Relaxed structures: Pm-3n V3Sn(100) on Fm-3m TiN(100)

2 cells of V3Sn(100) on 5 of TiN(100), with [01-1] along [01-3]; the film is strained by −4.0% and −4.0% in the plane and +3.8% along its normal. The learned potential PET-MAD placed the film on the substrate, for up to three pairs of terminations. DFT then relaxed up to 6 Å on each side of the interface, with the rest of the substrate held and the rest of the film rigid, and the same atoms of each slab alone.

The interface (30 N, 10 Sn, 30 Ti and 30 V atoms), relaxed in r2SCAN+rVV10:
100
Lattice="2.9929 5.9858 0 -5.9858 2.9929 0 0 0 38.4" pbc="T T F"
N -5.984 2.993 7.25
N -2.991 2.993 7.25
N 0.001 2.993 7.25
N -2.991 5.985 7.25
N 0.001 5.985 7.25
Ti -1.496 1.494 7.433
Ti -4.489 4.487 7.433
Ti -1.496 4.487 7.433
Ti 1.497 4.487 7.433
Ti -1.496 7.48 7.433
N -1.497 1.495 9.413
Ti -2.995 2.991 9.434
Ti -0.002 2.991 9.434
N -4.49 4.488 9.413
N -1.497 4.488 9.413
N 1.496 4.488 9.413
Ti -2.995 5.984 9.434
Ti -0.002 5.984 9.434
Ti 2.991 5.984 9.434
N -1.497 7.481 9.413
Ti -1.499 1.496 11.514
N -2.993 2.992 11.543
N 0 2.992 11.543
Ti -4.492 4.489 11.514
Ti -1.499 4.489 11.514
Ti 1.494 4.489 11.514
N -2.993 5.984 11.543
N 0 5.985 11.543
N 2.992 5.984 11.543
Ti -1.499 7.482 11.514
Ti -0.007 0.003 13.638
N -1.499 1.493 13.649
Ti -2.987 2.985 13.635
Ti -0.009 3 13.635
N -4.491 4.489 13.604
N -1.496 4.491 13.649
N 1.492 4.491 13.637
Ti -2.989 5.981 13.637
Ti -0.001 5.985 13.63
N -1.494 7.48 13.637
N -2.984 2.989 15.745
N -0.01 2.997 15.745
Ti -4.49 4.489 15.684
Ti -1.501 1.484 15.799
Ti -1.494 4.501 15.798
Ti 1.502 4.49 15.783
N -2.991 5.988 15.757
N -0.001 5.986 15.797
N 2.989 5.983 15.757
Ti -1.503 7.481 15.783
N -4.49 4.489 17.698
Ti 0.008 0.057 17.843
Ti -3.034 3.025 17.801
Ti 0.04 2.962 17.801
N 1.498 4.487 17.815
Ti -3.002 5.929 17.843
N -1.499 7.485 17.815
N -1.478 1.518 17.949
N -1.515 4.468 17.95
Ti -0.001 5.986 17.956
V 1.499 4.193 19.751
V -1.497 7.781 19.75
V -1.332 1.886 19.969
V -1.662 4.098 19.971
Sn -4.489 4.49 20.517
Sn 0 5.986 20.967
V 2.647 5.726 21.163
V -2.646 6.247 21.162
V -3.827 2.281 22.105
V 0.84 3.708 22.106
Sn -1.493 2.993 23.198
V 0.484 1.161 23.366
V -3.47 4.826 23.363
V -1.083 5.627 23.469
V 1.088 6.346 23.467
Sn -2.99 7.483 23.534
V -3.665 2.26 24.652
V 0.678 3.727 24.653
V -1.138 1.934 25.959
V -1.844 4.052 25.962
Sn -4.483 4.491 25.961
V 2.645 5.548 25.962
Sn 0.007 5.988 25.961
V -2.634 6.423 25.959
V -3.739 2.246 27.229
V 0.75 3.743 27.229
Sn -1.492 2.986 28.418
Sn -2.988 7.476 28.418
V 0.46 1.146 28.557
V -3.443 4.832 28.569
V -1.036 5.635 28.557
V 1.046 6.328 28.569
V -3.739 2.248 29.796
V 0.75 3.744 29.796
V -1.198 2.086 30.927
V -1.804 3.903 30.919
V 2.685 5.399 30.919
V -2.695 6.576 30.927
Sn -4.494 4.489 31.245
Sn -0.005 5.986 31.245

The strained slab of Pm-3n V3Sn(100) alone (10 Sn and 30 V atoms), relaxed in r2SCAN+rVV10:
40
Lattice="2.9929 5.9858 0 -5.9858 2.9929 0 0 0 25.6" pbc="T T F"
V 1.742 4.071 7.002
V -1.718 7.907 7.002
Sn -4.478 4.492 7.801
Sn 0.012 5.988 7.799
V -1.177 2.069 8.241
V -1.794 3.922 8.241
V 2.604 5.693 8.422
V -2.581 6.284 8.422
V -3.715 2.252 9.3
V 0.745 3.739 9.3
V 0.502 1.164 10.623
V -3.473 4.829 10.623
V -0.994 5.655 10.623
V 1.017 6.324 10.623
Sn -1.485 2.996 10.778
Sn -2.982 7.485 10.778
V -3.741 2.243 12.003
V 0.771 3.747 12.003
V -1.13 1.936 13.249
V -2.627 6.425 13.249
V -1.837 4.054 13.251
Sn -4.475 4.493 13.251
V 2.652 5.55 13.251
Sn 0.014 5.99 13.251
V -3.731 2.248 14.519
V 0.758 3.744 14.519
Sn -1.484 2.988 15.707
Sn -2.981 7.477 15.707
V 0.468 1.147 15.846
V -1.029 5.637 15.846
V -3.436 4.833 15.859
V 1.054 6.33 15.859
V -3.731 2.249 17.085
V 0.758 3.746 17.085
V -1.191 2.088 18.217
V -1.797 3.904 18.209
V 2.692 5.401 18.209
V -2.687 6.577 18.217
Sn -4.487 4.491 18.535
Sn 0.002 5.987 18.535

The interface (30 N, 10 Sn, 30 Ti and 30 V atoms), relaxed in r2SCAN+rVV10:
100
Lattice="2.9929 5.9858 0 -5.9858 2.9929 0 0 0 38.4" pbc="T T F"
N -5.984 2.993 7.057
N -2.991 2.993 7.057
N 0.001 2.993 7.057
N -2.991 5.985 7.057
N 0.001 5.985 7.057
Ti -1.496 1.494 7.24
Ti -4.489 4.487 7.24
Ti -1.496 4.487 7.24
Ti 1.497 4.487 7.24
Ti -1.496 7.48 7.24
N -1.497 1.495 9.221
Ti -2.995 2.991 9.241
Ti -0.002 2.991 9.241
N -4.49 4.488 9.221
N -1.497 4.488 9.221
N 1.496 4.488 9.221
Ti -2.995 5.984 9.241
Ti -0.002 5.984 9.241
Ti 2.991 5.984 9.241
N -1.497 7.481 9.221
Ti -1.499 1.496 11.321
Ti -4.492 4.489 11.321
Ti -1.499 4.489 11.321
Ti 1.494 4.489 11.321
Ti -1.499 7.482 11.321
N -2.993 2.992 11.351
N 0 2.992 11.351
N -2.993 5.984 11.351
N 0 5.985 11.351
N 2.992 5.984 11.351
Ti -5.981 2.991 13.44
Ti 0.002 2.99 13.443
N -1.499 4.486 13.417
N 1.5 4.49 13.415
N -1.493 1.494 13.456
Ti -3 2.988 13.466
N -4.491 4.488 13.459
Ti -2.994 5.988 13.45
Ti -0.003 5.989 13.46
N -1.501 7.487 13.451
Ti -1.516 4.496 15.512
Ti 1.507 4.489 15.509
N 0.002 5.996 15.544
Ti -1.475 1.495 15.625
N -5.974 2.998 15.608
N -2.999 2.986 15.58
N -0.003 2.986 15.559
Ti -4.499 4.497 15.618
N -2.997 5.984 15.588
Ti -1.505 7.473 15.588
N 1.513 4.5 17.528
Ti -2.973 3.027 17.636
Ti -0.021 3.078 17.626
N -1.499 4.485 17.575
Ti 0.002 5.932 17.552
N -1.485 1.497 17.714
Ti -2.992 5.977 17.692
N -4.533 4.524 17.755
N -1.455 7.434 17.782
Ti -2.968 8.926 17.798
V -1.309 1.477 19.693
V 0.979 1.991 19.778
V -1.151 6.877 19.851
Sn 1.144 4.847 20.038
Sn -3.099 3.283 20.384
V -2.883 6.006 20.475
V -2.576 8.652 21.229
V -0.977 4.299 21.438
Sn -0.193 1.96 22.485
V 0.94 5.992 22.647
V 1.643 3.935 22.672
V -3.54 4.547 22.731
V -2.797 2.371 22.85
Sn -1.683 6.515 22.759
V -5.494 2.763 23.924
V -0.987 4.17 23.901
V -1.301 1.634 25.229
V 0.818 2.337 25.228
Sn -3.237 3.481 25.226
Sn 1.253 4.978 25.226
V -2.797 6.123 25.229
V -0.678 6.827 25.228
V -0.992 4.231 26.471
V -2.489 8.72 26.471
Sn -0.243 1.985 27.729
Sn -1.739 6.475 27.729
V -2.884 2.425 27.767
V 1.605 3.921 27.767
V -3.588 4.537 27.772
V 0.902 6.033 27.772
V -0.993 4.23 29.104
V -2.49 8.72 29.104
V -1.212 1.661 30.264
V 0.725 2.306 30.264
V -2.708 6.151 30.264
V -0.772 6.795 30.264
Sn -3.236 3.478 30.398
Sn 1.253 4.975 30.398
V -0.994 4.234 31.415
V -2.49 8.723 31.415

The strained slab of Pm-3n V3Sn(100) alone (10 Sn and 30 V atoms), relaxed in r2SCAN+rVV10:
40
Lattice="2.9929 5.9858 0 -5.9858 2.9929 0 0 0 25.6" pbc="T T F"
Sn -3.189 3.479 6.914
Sn 1.301 4.976 6.914
V -1.365 1.593 7.557
V 0.983 2.376 7.564
V -2.861 6.082 7.557
V -0.513 6.865 7.564
V -5.432 2.731 8.47
V -0.942 4.227 8.47
V -2.828 2.412 9.704
V 1.661 3.909 9.704
V -3.54 4.548 9.704
V 0.949 6.045 9.704
Sn -0.191 1.984 9.905
Sn -1.688 6.473 9.905
V -5.431 2.731 11.088
V -0.941 4.228 11.088
Sn -3.187 3.48 12.349
Sn 1.302 4.977 12.349
V -1.251 1.633 12.352
V 0.868 2.337 12.351
V -2.747 6.123 12.352
V -0.628 6.826 12.351
V -5.432 2.733 13.595
V -0.942 4.23 13.595
Sn -0.193 1.985 14.852
V -2.834 2.424 14.89
V 1.655 3.921 14.89
V -3.538 4.536 14.895
V 0.952 6.032 14.895
Sn -1.689 6.474 14.852
V -5.433 2.733 16.227
V -0.943 4.23 16.227
V -1.162 1.661 17.387
V 0.775 2.305 17.387
V -2.658 6.15 17.387
V -0.722 6.795 17.387
Sn -3.186 3.478 17.521
Sn 1.303 4.974 17.521
V -5.433 2.737 18.538
V -0.944 4.233 18.538
